Relaxed structures: Fm-3m Pt(100) on Fm-3m Ac(100)

2 cells of Pt(100) on 1 of Ac(100), with [010] along [011]; the film is strained by +1.7% and +1.7% in the plane and −2.7% along its normal. The learned potential PET-MAD placed the film on the substrate, for up to three pairs of terminations. DFT then relaxed up to 6 Å on each side of the interface, with the rest of the substrate held and the rest of the film rigid, and the same atoms of each slab alone.

The interface (Ac5Pt12), relaxed in r2SCAN+rVV10:
17
Lattice="4.0002 0 0 0 4.0002 0 0 0 36" pbc="T T F"
Ac 3.998 0.007 6.547
Ac 2.001 2.006 9.153
Ac 0 0 11.837
Ac 2.001 1.999 14.508
Ac 3.993 3.973 17.703
Pt 3.991 1.964 19.902
Pt 1.991 3.962 19.901
Pt 1.991 1.963 21.857
Pt 3.991 3.963 21.887
Pt 3.99 1.963 23.766
Pt 1.99 3.963 23.766
Pt 1.99 1.962 25.637
Pt 3.99 3.962 25.637
Pt 3.992 1.962 27.544
Pt 1.992 3.962 27.544
Pt 1.992 1.963 29.404
Pt 3.992 3.963 29.404

The strained slab of Fm-3m Pt(100) alone (Pt12), relaxed in r2SCAN+rVV10:
12
Lattice="4.0002 0 0 0 4.0002 0 0 0 23.04" pbc="T T F"
Pt 3.99 1.958 6.858
Pt 1.99 3.958 6.858
Pt 1.99 1.957 8.695
Pt 3.99 3.958 8.695
Pt 3.99 1.957 10.575
Pt 1.989 3.958 10.575
Pt 1.989 1.957 12.472
Pt 3.99 3.957 12.472
Pt 3.991 1.957 14.38
Pt 1.991 3.957 14.38
Pt 1.991 1.958 16.239
Pt 3.991 3.958 16.239
